Relaxed surfaces of Ba3Zr2O7 (I4/mmm)

Miller indices refer to the conventional cell with roughly a = 4.2 Å, c = 21.9 Å. A slab's termination, or an adsorbate's site, needn't be the most stable one. Unless it was free, the lattice is the bulk crystal's, which may come from another functional.

A (001) slab with H added as an adsorbate (6 Ba, 1 H, 14 O and 4 Zr atoms, net moment 0.6 μB), relaxed in r2SCAN with the first 14 atoms held:
25
Lattice="4.2035 4.2035 0 -4.2035 4.2035 0 0 0 24.2375" pbc="T T F"
O 0 0 6.677
O 0 4.203 6.677
Ba -2.102 2.102 6.816
Ba 2.102 2.102 6.816
Zr 0 0 8.723
O 0 2.102 8.746
O -2.102 4.203 8.746
Zr 0 4.203 8.723
O 2.102 4.203 8.746
O 0 6.305 8.746
O 0 0 10.869
Ba -2.102 2.102 10.869
Ba 2.102 2.102 10.869
O 0 4.203 10.869
Zr 0 0.02 12.889
O 0.001 2.086 12.922
O -2.122 4.216 13.02
Zr 0 4.22 13.026
O 2.123 4.217 13.021
O -0.001 6.338 13.105
Ba -2.037 2.172 14.98
Ba 2.037 2.171 14.98
O -0.002 3.982 15.018
O 0.003 0.221 15.151
H -0.001 8.301 16.075

A (001) slab (6 Ba, 14 O and 4 Zr atoms), relaxed in HSE06+D4 with the first 14 atoms held:
24
Lattice="4.2035 4.2035 0 -4.2035 4.2035 0 0 0 24.2375" pbc="T T F"
O 0 0 6.677
O 0 4.203 6.677
Ba -2.102 2.102 6.816
Ba 2.102 2.102 6.816
Zr 0 0 8.723
O 0 2.102 8.746
O -2.102 4.203 8.746
Zr 0 4.203 8.723
O 2.102 4.203 8.746
O 0 6.305 8.746
O 0 0 10.869
Ba -2.102 2.102 10.869
Ba 2.102 2.102 10.869
O 0 4.203 10.869
Zr 0 0 12.994
O 0 2.102 12.97
O -2.102 4.203 12.97
Zr 0 4.203 12.994
O 2.102 4.203 12.97
O 0 6.305 12.97
Ba -2.102 2.102 14.872
Ba 2.102 2.102 14.872
O 0 0 15.019
O 0 4.203 15.019

A (001) slab with H added as an adsorbate (6 Ba, 1 H, 14 O and 4 Zr atoms, net moment 1 μB), relaxed in HSE06+D4 with the first 14 atoms held:
25
Lattice="4.2035 4.2035 0 -4.2035 4.2035 0 0 0 24.2375" pbc="T T F"
O 0 0 6.677
O 0 4.203 6.677
Ba -2.102 2.102 6.816
Ba 2.102 2.102 6.816
Zr 0 0 8.723
O 0 2.102 8.746
O -2.102 4.203 8.746
Zr 0 4.203 8.723
O 2.102 4.203 8.746
O 0 6.305 8.746
O 0 0 10.869
Ba -2.102 2.102 10.869
Ba 2.102 2.102 10.869
O 0 4.203 10.869
Zr 0 0.027 12.875
O 0.001 2.086 12.863
O -2.122 4.216 12.988
Zr 0 4.22 12.998
O 2.122 4.217 12.99
O -0.001 6.34 13.092
Ba -2.024 2.185 14.958
Ba 2.024 2.184 14.958
O -0.001 3.933 14.965
O 0.001 0.278 15.092
H -0.002 8.289 15.987

A (001) slab with H added as an adsorbate (6 Ba, 1 H, 14 O and 4 Zr atoms), relaxed in HSE06+D4 with the first 14 atoms held:
25
Lattice="4.2035 4.2035 0 -4.2035 4.2035 0 0 0 24.2375" pbc="T T F"
O 0 0 6.677
O 0 4.203 6.677
Ba -2.102 2.102 6.816
Ba 2.102 2.102 6.816
Zr 0 0 8.723
O 0 2.102 8.746
O -2.102 4.203 8.746
Zr 0 4.203 8.723
O 2.102 4.203 8.746
O 0 6.305 8.746
O 0 0 10.869
Ba -2.102 2.102 10.869
Ba 2.102 2.102 10.869
O 0 4.203 10.869
Zr 0 0.024 12.867
O 0 2.085 12.893
O -2.124 4.226 12.991
Zr 0 4.232 12.992
O 2.124 4.226 12.992
O 0 6.341 13.071
Ba -2.018 2.197 14.918
Ba 2.018 2.197 14.917
O 0 3.949 14.964
O 0.001 0.167 15.119
H 0 0 16.072
